Relaxed structures: Fm-3m KBr(110) on R-3m RbLaO2(0001)

4 cells of KBr(110) on 10 of RbLaO2(0001), with [001] along [1-100]; the film is strained by +0.5% and −1.5% in the plane and −0.1% along its normal. The learned potential PET-MAD placed the film on the substrate, for up to three pairs of terminations. DFT then relaxed up to 6 Å on each side of the interface, with the rest of the substrate held and the rest of the film rigid, and the same atoms of each slab alone.

The interface (32 Br, 32 K, 30 La, 60 O and 30 Rb atoms), relaxed in r2SCAN+rVV10:
184
Lattice="-5.5835 -3.2237 0 9.3059 -16.1183 0 0 0 51.2" pbc="T T F"
Rb 5.388 -16.232 6.554
Rb 3.527 -13.009 6.554
Rb 1.665 -9.785 6.554
Rb -0.196 -6.561 6.554
Rb -2.057 -3.338 6.554
O 5.466 -14.036 8.322
O 3.605 -10.812 8.322
O 1.744 -7.588 8.322
O -0.117 -4.365 8.322
O -1.978 -1.141 8.322
O 3.775 -17.162 8.514
O 1.913 -13.938 8.514
O 0.052 -10.715 8.514
O -1.809 -7.491 8.514
O -3.67 -4.267 8.514
La 7.443 -15.041 9.448
La 5.581 -11.818 9.448
La 3.72 -8.594 9.448
La 1.859 -5.37 9.448
La -0.002 -2.147 9.448
La 5.564 -18.275 9.681
La 3.703 -15.052 9.681
La 1.842 -11.828 9.681
La -0.02 -8.604 9.681
La -1.881 -5.38 9.681
O 7.378 -12.934 10.74
O 5.517 -9.71 10.74
O 3.656 -6.487 10.74
O 1.795 -3.263 10.74
O -0.067 -0.039 10.74
O 5.623 -16.094 10.823
O 3.762 -12.87 10.823
O 1.901 -9.647 10.823
O 0.04 -6.423 10.823
O -1.821 -3.199 10.823
Rb 3.722 -17.193 12.794
Rb 1.861 -13.969 12.794
Rb 5.583 -13.969 12.794
Rb 0 -10.745 12.794
Rb 3.722 -10.745 12.794
Rb -1.861 -7.522 12.794
Rb 1.861 -7.522 12.794
Rb -3.722 -4.298 12.794
Rb 0 -4.298 12.794
Rb -1.861 -1.075 12.794
O 3.722 -15.044 14.847
O 7.445 -15.044 14.847
O 1.861 -11.82 14.847
O 5.583 -11.82 14.847
O 0 -8.596 14.847
O 3.722 -8.596 14.847
O -1.861 -5.373 14.847
O 1.861 -5.373 14.847
O -3.722 -2.149 14.847
O 0 -2.149 14.847
La 5.583 -16.118 16.039
La 3.722 -12.895 16.039
La 7.445 -12.895 16.039
La 1.861 -9.671 16.039
La 5.584 -9.671 16.039
La 0 -6.447 16.039
La 3.722 -6.447 16.039
La -1.861 -3.224 16.039
La 1.861 -3.224 16.039
La 0 0 16.039
O 3.722 -17.193 17.231
O 1.861 -13.969 17.231
O 5.583 -13.969 17.231
O 0 -10.745 17.231
O 3.722 -10.745 17.231
O -1.861 -7.522 17.231
O 1.861 -7.522 17.231
O -3.722 -4.298 17.231
O 0 -4.298 17.231
O -1.861 -1.075 17.231
Rb 3.722 -15.044 19.284
Rb 7.445 -15.044 19.284
Rb 1.861 -11.82 19.284
Rb 5.583 -11.82 19.284
Rb 0 -8.596 19.284
Rb 3.722 -8.596 19.284
Rb -1.861 -5.373 19.284
Rb 1.861 -5.373 19.284
Rb -3.722 -2.149 19.284
Rb 0 -2.149 19.284
O 1.909 -16.081 21.339
O 5.54 -16.144 21.264
O 3.67 -12.907 21.289
O 1.809 -9.688 21.338
O -0.04 -6.485 21.338
O -1.896 -3.265 21.288
O -5.526 -3.203 21.338
O 0.044 -12.85 21.388
O -1.81 -9.642 21.425
O -3.66 -6.433 21.389
La 5.592 -13.961 22.373
La 3.728 -10.736 22.436
La 0.012 -4.301 22.437
La -1.848 -1.074 22.373
La 1.868 -7.519 22.486
La 3.704 -17.205 22.6
La 1.843 -13.977 22.63
La -3.736 -4.312 22.629
La -0.015 -10.753 22.683
La -1.874 -7.533 22.684
O 7.384 -15.08 23.571
O 5.53 -11.871 23.602
O -0.069 -2.172 23.603
O 5.673 -18.203 23.735
O 3.823 -15.003 23.739
O 3.667 -8.644 23.673
O 1.794 -5.4 23.674
O 1.972 -11.787 23.807
O -1.776 -5.296 23.808
O 0.097 -8.542 23.861
Rb 5.729 -16.036 25.385
Rb 3.919 -12.885 25.445
Rb -1.753 -3.06 25.445
Rb 2.051 -9.647 25.558
Rb 0.117 -6.298 25.559
K -1.659 -9.562 28.14
K 0.634 -13.537 28.329
K -3.96 -5.59 28.327
K 2.994 -17.615 28.352
Br 1.134 -7.947 28.487
Br 3.395 -11.866 28.579
Br -1.134 -4.032 28.577
Br 5.791 -16.004 28.681
Br 1.813 -15.581 30.617
Br -0.524 -11.534 30.61
Br -2.802 -7.591 30.61
Br -5.139 -3.543 30.615
K 4.592 -13.947 30.746
K -2.335 -1.954 30.745
K 2.262 -9.913 30.757
K -0.006 -5.988 30.757
K 2.988 -17.622 33.02
Br 5.78 -16.011 33.02
K 0.662 -13.593 33.02
Br 3.454 -11.981 33.02
K -1.664 -9.563 33.02
Br 1.127 -7.951 33.02
K -3.991 -5.534 33.02
Br -1.199 -3.922 33.02
Br 1.825 -15.607 35.333
K 4.617 -13.996 35.333
Br -0.501 -11.578 35.333
K 2.291 -9.966 35.333
Br -2.828 -7.548 35.333
K -0.036 -5.937 35.333
Br -5.154 -3.519 35.333
K -2.362 -1.907 35.333
K 2.988 -17.622 37.646
Br 5.78 -16.011 37.646
K 0.662 -13.593 37.646
Br 3.454 -11.981 37.646
K -1.664 -9.563 37.646
Br 1.127 -7.951 37.646
K -3.991 -5.534 37.646
Br -1.199 -3.922 37.646
Br 1.825 -15.607 39.959
K 4.617 -13.996 39.959
Br -0.501 -11.578 39.959
K 2.291 -9.966 39.959
Br -2.828 -7.548 39.959
K -0.036 -5.937 39.959
Br -5.154 -3.519 39.959
K -2.362 -1.907 39.959
K 2.996 -17.621 42.316
Br 5.787 -16.004 42.277
K 0.669 -13.591 42.316
Br 3.461 -11.975 42.277
K -1.657 -9.562 42.316
Br 1.134 -7.945 42.277
K -3.984 -5.532 42.316
Br -1.192 -3.915 42.277
Br 1.833 -15.609 44.548
K 4.619 -13.992 44.488
Br -0.493 -11.58 44.548
K 2.292 -9.963 44.488
Br -2.82 -7.55 44.548
K -0.034 -5.933 44.488
Br -5.146 -3.521 44.548
K -2.361 -1.904 44.488

The strained slab of Fm-3m KBr(110) alone (32 Br and 32 K atoms), relaxed in r2SCAN+rVV10:
64
Lattice="-5.5835 -3.2237 0 9.3059 -16.1183 0 0 0 30.24" pbc="T T F"
K 2.976 -17.629 7.122
Br 5.775 -16.023 7.063
K 0.65 -13.599 7.122
Br 3.449 -11.994 7.063
K -1.677 -9.57 7.122
Br 1.122 -7.964 7.063
K -4.003 -5.54 7.122
Br -1.204 -3.934 7.063
Br 1.813 -15.613 9.331
K 4.608 -14.006 9.291
Br -0.514 -11.584 9.331
K 2.282 -9.976 9.291
Br -2.84 -7.554 9.331
K -0.045 -5.946 9.291
Br -5.167 -3.525 9.331
K -2.371 -1.917 9.291
K 2.976 -17.631 11.649
Br 5.768 -16.019 11.649
K 0.65 -13.601 11.649
Br 3.441 -11.99 11.649
K -1.677 -9.572 11.649
Br 1.115 -7.96 11.649
K -4.003 -5.542 11.649
Br -1.212 -3.93 11.649
Br 1.813 -15.616 13.962
K 4.605 -14.004 13.962
Br -0.514 -11.587 13.962
K 2.278 -9.975 13.962
Br -2.84 -7.557 13.962
K -0.048 -5.945 13.962
Br -5.167 -3.527 13.962
K -2.375 -1.916 13.962
K 2.976 -17.631 16.275
Br 5.768 -16.019 16.275
K 0.65 -13.601 16.275
Br 3.441 -11.99 16.275
K -1.677 -9.572 16.275
Br 1.115 -7.96 16.275
K -4.003 -5.542 16.275
Br -1.212 -3.93 16.275
Br 1.813 -15.616 18.588
K 4.605 -14.004 18.588
Br -0.514 -11.587 18.588
K 2.278 -9.975 18.588
Br -2.84 -7.557 18.588
K -0.048 -5.945 18.588
Br -5.167 -3.527 18.588
K -2.375 -1.916 18.588
K 2.983 -17.63 20.945
Br 5.774 -16.013 20.906
K 0.657 -13.6 20.945
Br 3.448 -11.983 20.906
K -1.67 -9.571 20.945
Br 1.122 -7.954 20.906
K -3.996 -5.541 20.945
Br -1.205 -3.924 20.906
K 4.606 -14.001 23.117
K 2.28 -9.972 23.117
K -0.047 -5.942 23.117
K -2.373 -1.912 23.117
Br 1.821 -15.618 23.177
Br -0.506 -11.589 23.177
Br -2.832 -7.559 23.177
Br -5.159 -3.529 23.177
